Relaxed structures from a DFT study of SiH adsorbed on Si-terminated C54-TiSi2(111)

They can include metastable forms and reference structures, such as a clean host or a free molecule. Learned potentials proposed many of the starting structures, and made any amorphous part.

A slab (HSi49Ti24), relaxed in rev-vdW-DF2 with the first 30 atoms held:
74
Lattice="11.8869 0 0 -3.2621 11.4608 0 0 0 22.5" pbc="T T F"
Si 0.07 2.651 6
Si 6.014 2.651 6
Si 2.945 6.471 6
Si 8.889 6.471 6
Si -0.123 10.292 6
Si 5.82 10.292 6
Si 3.042 1.896 6.934
Si 8.986 1.896 6.934
Si -0.026 5.716 6.934
Si 5.917 5.716 6.934
Si 2.849 9.536 6.934
Si 8.792 9.536 6.934
Ti 5.072 0.384 7.256
Ti 11.016 0.384 7.256
Ti 2.004 4.204 7.256
Ti 7.947 4.204 7.256
Ti -1.065 8.024 7.256
Ti 4.879 8.024 7.256
Ti -0.968 3.448 8.19
Ti 4.975 3.448 8.19
Ti 1.907 7.269 8.19
Ti 7.85 7.269 8.19
Ti -1.162 11.089 8.19
Ti 4.782 11.089 8.19
Si 1.062 1.936 8.512
Si 7.005 1.936 8.512
Si 3.937 5.757 8.512
Si 9.88 5.757 8.512
Si 0.868 9.577 8.512
Si 6.812 9.577 8.512
Si 4.025 1.208 9.447
Si 6.859 5.03 9.449
Si 9.939 1.21 9.464
Si 0.928 5.032 9.462
Si -2.145 8.849 9.456
Si 3.805 8.84 9.459
Si 2.924 3.433 9.73
Si 8.848 3.461 9.713
Si -0.147 7.274 9.736
Si 5.793 7.274 9.733
Si 2.74 11.085 9.734
Si 8.659 11.104 9.717
Si 5.901 2.697 10.544
Si 2.806 6.487 10.538
Si 8.743 6.527 10.543
Si -0.222 10.332 10.535
Si -0.038 2.719 10.612
Si 5.68 10.343 10.551
Ti 2.024 1.173 11.094
Ti -1.114 5.022 11.055
Ti 4.873 4.992 11.131
Ti 1.809 8.821 11.129
Ti 7.728 8.831 11.126
Ti 7.943 1.196 11.163
Ti 4.947 0.44 11.889
Ti 10.897 0.417 11.928
Ti 1.864 4.23 11.897
Ti 7.793 4.257 11.882
Ti -1.19 8.082 11.897
Ti 4.723 8.079 11.897
Si 9.935 2.818 12.198
Si -2.286 10.359 12.179
Si 3.815 2.714 12.284
Si 6.681 6.565 12.251
Si 3.638 10.391 12.265
Si 0.701 6.538 12.352
Si 6.149 2.602 12.904
Si 3.079 6.419 12.893
Si 9.017 6.454 12.903
Si 0.037 10.243 12.902
Si 5.967 10.233 12.917
Si 0.588 2.155 13.017
Si -0.267 4.332 13.404
H -0.569 4.692 14.826

A slab (HSi49Ti24), relaxed in rev-vdW-DF2 with the first 30 atoms held:
74
Lattice="11.8869 0 0 -3.2621 11.4608 0 0 0 22.5" pbc="T T F"
Si 0.07 2.651 6
Si 6.014 2.651 6
Si 2.945 6.471 6
Si 8.889 6.471 6
Si -0.123 10.292 6
Si 5.82 10.292 6
Si 3.042 1.896 6.934
Si 8.986 1.896 6.934
Si -0.026 5.716 6.934
Si 5.917 5.716 6.934
Si 2.849 9.536 6.934
Si 8.792 9.536 6.934
Ti 5.072 0.384 7.256
Ti 11.016 0.384 7.256
Ti 2.004 4.204 7.256
Ti 7.947 4.204 7.256
Ti -1.065 8.024 7.256
Ti 4.879 8.024 7.256
Ti -0.968 3.448 8.19
Ti 4.975 3.448 8.19
Ti 1.907 7.269 8.19
Ti 7.85 7.269 8.19
Ti -1.162 11.089 8.19
Ti 4.782 11.089 8.19
Si 1.062 1.936 8.512
Si 7.005 1.936 8.512
Si 3.937 5.757 8.512
Si 9.88 5.757 8.512
Si 0.868 9.577 8.512
Si 6.812 9.577 8.512
Si 0.969 5.025 9.428
Si 3.776 8.86 9.443
Si 4.003 1.206 9.454
Si 9.922 1.201 9.456
Si 6.873 5.047 9.482
Si -2.143 8.855 9.47
Si 2.928 3.439 9.731
Si 8.841 3.445 9.734
Si -0.16 7.237 9.738
Si 5.773 7.291 9.707
Si 2.727 11.1 9.742
Si 8.671 11.1 9.737
Si -0.028 2.659 10.537
Si 5.884 2.704 10.535
Si 2.828 6.524 10.524
Si -0.247 10.334 10.53
Si 5.672 10.334 10.541
Si 8.802 6.53 10.643
Ti -1.048 4.933 10.991
Ti 2.011 1.181 11.12
Ti 7.924 1.19 11.135
Ti 4.828 4.994 11.134
Ti 1.791 8.814 11.131
Ti 7.739 8.848 11.156
Ti 10.864 0.439 11.897
Ti 4.923 0.469 11.902
Ti 1.852 4.262 11.877
Ti -1.224 8.104 11.903
Ti 4.651 8.1 11.868
Ti 7.919 4.352 11.952
Si 6.613 6.566 12.149
Si 9.8 2.732 12.193
Si 3.816 2.761 12.286
Si 0.634 6.502 12.289
Si -2.341 10.42 12.287
Si 3.585 10.405 12.279
Si 0.25 2.565 12.904
Si 6.168 2.693 12.882
Si 3.001 6.43 12.882
Si -0.011 10.272 12.889
Si 5.918 10.258 12.898
Si 8.519 7.355 13.218
Si 10.221 5.776 13.314
H -1.267 5.425 14.715

A slab (HSi49Ti24), relaxed in rev-vdW-DF2 with the first 30 atoms held:
74
Lattice="11.8869 0 0 -3.2621 11.4608 0 0 0 22.5" pbc="T T F"
Si 0.07 2.651 6
Si 6.014 2.651 6
Si 2.945 6.471 6
Si 8.889 6.471 6
Si -0.123 10.292 6
Si 5.82 10.292 6
Si 3.042 1.896 6.934
Si 8.986 1.896 6.934
Si -0.026 5.716 6.934
Si 5.917 5.716 6.934
Si 2.849 9.536 6.934
Si 8.792 9.536 6.934
Ti 5.072 0.384 7.256
Ti 11.016 0.384 7.256
Ti 2.004 4.204 7.256
Ti 7.947 4.204 7.256
Ti -1.065 8.024 7.256
Ti 4.879 8.024 7.256
Ti -0.968 3.448 8.19
Ti 4.975 3.448 8.19
Ti 1.907 7.269 8.19
Ti 7.85 7.269 8.19
Ti -1.162 11.089 8.19
Ti 4.782 11.089 8.19
Si 1.062 1.936 8.512
Si 7.005 1.936 8.512
Si 3.937 5.757 8.512
Si 9.88 5.757 8.512
Si 0.868 9.577 8.512
Si 6.812 9.577 8.512
Si 4.004 1.21 9.455
Si 9.936 1.206 9.453
Si 0.941 5.032 9.47
Si 6.874 5.038 9.463
Si 3.796 8.845 9.452
Si -2.137 8.852 9.456
Si 2.933 3.447 9.729
Si -0.134 7.266 9.747
Si 5.791 7.276 9.713
Si 2.706 11.073 9.713
Si 8.672 11.091 9.724
Si 8.858 3.47 9.75
Si 5.879 2.712 10.547
Si 2.823 6.524 10.532
Si -0.249 10.338 10.54
Si 5.695 10.329 10.537
Si -0.03 2.69 10.551
Si 8.791 6.53 10.618
Ti 7.879 1.141 11.046
Ti 2.01 1.179 11.13
Ti 4.861 5.009 11.126
Ti 1.796 8.822 11.132
Ti 7.731 8.847 11.097
Ti -1.05 4.992 11.205
Ti 4.947 0.44 11.888
Ti 10.893 0.434 11.895
Ti 1.901 4.273 11.881
Ti -1.19 8.119 11.881
Ti 4.759 8.078 11.886
Ti 7.811 4.266 11.961
Si 9.617 2.569 12.237
Si 6.749 6.582 12.216
Si 3.642 10.376 12.243
Si 3.832 2.744 12.269
Si 0.739 6.574 12.293
Si -2.313 10.394 12.259
Si 6.184 2.557 12.909
Si 0.056 2.798 12.928
Si 3.077 6.438 12.885
Si 5.988 10.232 12.897
Si 0.026 10.261 12.899
Si 9.081 6.506 13.035
Si 9.89 4.373 13.652
H 10.18 4.265 15.119

A slab (HSi49Ti24), relaxed in rev-vdW-DF2 with the first 30 atoms held:
74
Lattice="11.8869 0 0 -3.2621 11.4608 0 0 0 22.5" pbc="T T F"
Si 0.07 2.651 6
Si 6.014 2.651 6
Si 2.945 6.471 6
Si 8.889 6.471 6
Si -0.123 10.292 6
Si 5.82 10.292 6
Si 3.042 1.896 6.934
Si 8.986 1.896 6.934
Si -0.026 5.716 6.934
Si 5.917 5.716 6.934
Si 2.849 9.536 6.934
Si 8.792 9.536 6.934
Ti 5.072 0.384 7.256
Ti 11.016 0.384 7.256
Ti 2.004 4.204 7.256
Ti 7.947 4.204 7.256
Ti -1.065 8.024 7.256
Ti 4.879 8.024 7.256
Ti -0.968 3.448 8.19
Ti 4.975 3.448 8.19
Ti 1.907 7.269 8.19
Ti 7.85 7.269 8.19
Ti -1.162 11.089 8.19
Ti 4.782 11.089 8.19
Si 1.062 1.936 8.512
Si 7.005 1.936 8.512
Si 3.937 5.757 8.512
Si 9.88 5.757 8.512
Si 0.868 9.577 8.512
Si 6.812 9.577 8.512
Si 4 1.218 9.463
Si 9.954 1.212 9.468
Si 0.921 5.024 9.452
Si 6.875 5.032 9.457
Si 3.799 8.847 9.453
Si -2.133 8.85 9.454
Si 8.877 3.446 9.746
Si 2.915 3.454 9.713
Si -0.169 7.252 9.714
Si 5.796 7.27 9.725
Si 8.683 11.086 9.729
Si 2.721 11.108 9.751
Si -0.053 2.703 10.533
Si 2.819 6.508 10.537
Si 8.764 6.516 10.54
Si -0.26 10.35 10.546
Si 5.915 2.708 10.615
Si 5.722 10.329 10.553
Ti 1.74 8.778 11.046
Ti 1.986 1.186 11.126
Ti -1.078 5.001 11.131
Ti 4.856 5.027 11.102
Ti 7.761 8.818 11.128
Ti 7.963 1.172 11.202
Ti 10.912 0.453 11.879
Ti 1.881 4.257 11.884
Ti 7.822 4.299 11.881
Ti -1.193 8.079 11.887
Ti 4.754 8.075 11.895
Ti 4.933 0.445 11.96
Si 3.866 2.761 12.216
Si 0.765 6.556 12.248
Si 3.468 10.205 12.243
Si 9.752 2.755 12.291
Si 6.698 6.577 12.261
Si -2.308 10.383 12.271
Si 0.201 2.616 12.886
Si 3.111 6.409 12.897
Si 9.036 6.441 12.9
Si 0.043 10.2 12.907
Si 5.793 10.454 12.931
Si 6.202 2.69 13.029
Si 7.012 0.555 13.647
H 7.287 0.463 15.117

A slab (HSi49Ti24), relaxed in rev-vdW-DF2 with the first 30 atoms held:
74
Lattice="11.8869 0 0 -3.2621 11.4608 0 0 0 22.5" pbc="T T F"
Si 0.07 2.651 6
Si 6.014 2.651 6
Si 2.945 6.471 6
Si 8.889 6.471 6
Si -0.123 10.292 6
Si 5.82 10.292 6
Si 3.042 1.896 6.934
Si 8.986 1.896 6.934
Si -0.026 5.716 6.934
Si 5.917 5.716 6.934
Si 2.849 9.536 6.934
Si 8.792 9.536 6.934
Ti 5.072 0.384 7.256
Ti 11.016 0.384 7.256
Ti 2.004 4.204 7.256
Ti 7.947 4.204 7.256
Ti -1.065 8.024 7.256
Ti 4.879 8.024 7.256
Ti -0.968 3.448 8.19
Ti 4.975 3.448 8.19
Ti 1.907 7.269 8.19
Ti 7.85 7.269 8.19
Ti -1.162 11.089 8.19
Ti 4.782 11.089 8.19
Si 1.062 1.936 8.512
Si 7.005 1.936 8.512
Si 3.937 5.757 8.512
Si 9.88 5.757 8.512
Si 0.868 9.577 8.512
Si 6.812 9.577 8.512
Si 3.982 1.225 9.448
Si 9.945 1.212 9.456
Si 0.926 5.029 9.455
Si 6.869 5.028 9.454
Si -2.136 8.845 9.456
Si 3.8 8.851 9.454
Si 8.871 3.446 9.738
Si 2.919 3.46 9.724
Si -0.157 7.263 9.726
Si 5.794 7.27 9.723
Si 2.726 11.106 9.744
Si 8.673 11.091 9.736
Si -0.048 2.689 10.537
Si 2.817 6.517 10.539
Si 8.764 6.51 10.541
Si -0.243 10.351 10.518
Si 5.715 10.351 10.549
Si 5.89 2.707 10.603
Ti -1.074 4.994 11.127
Ti 4.857 5.027 11.107
Ti 1.784 8.818 11.114
Ti 7.743 8.817 11.112
Ti 2.002 1.189 11.151
Ti 7.944 1.182 11.153
Ti 10.862 0.461 11.888
Ti 1.874 4.256 11.892
Ti 7.811 4.289 11.877
Ti -1.209 8.078 11.895
Ti 4.761 8.069 11.897
Ti 4.922 0.44 11.964
Si 0.751 6.559 12.249
Si 6.706 6.571 12.248
Si 3.648 10.317 12.2
Si 9.719 2.747 12.307
Si 3.885 2.774 12.255
Si -2.357 10.387 12.262
Si 0.175 2.633 12.892
Si 3.084 6.436 12.898
Si 9.038 6.422 12.906
Si -0.033 10.225 12.86
Si 6 10.214 12.92
Si 6.25 2.659 13.026
H 5.091 0.155 13.849
Si 6.691 0.501 13.999
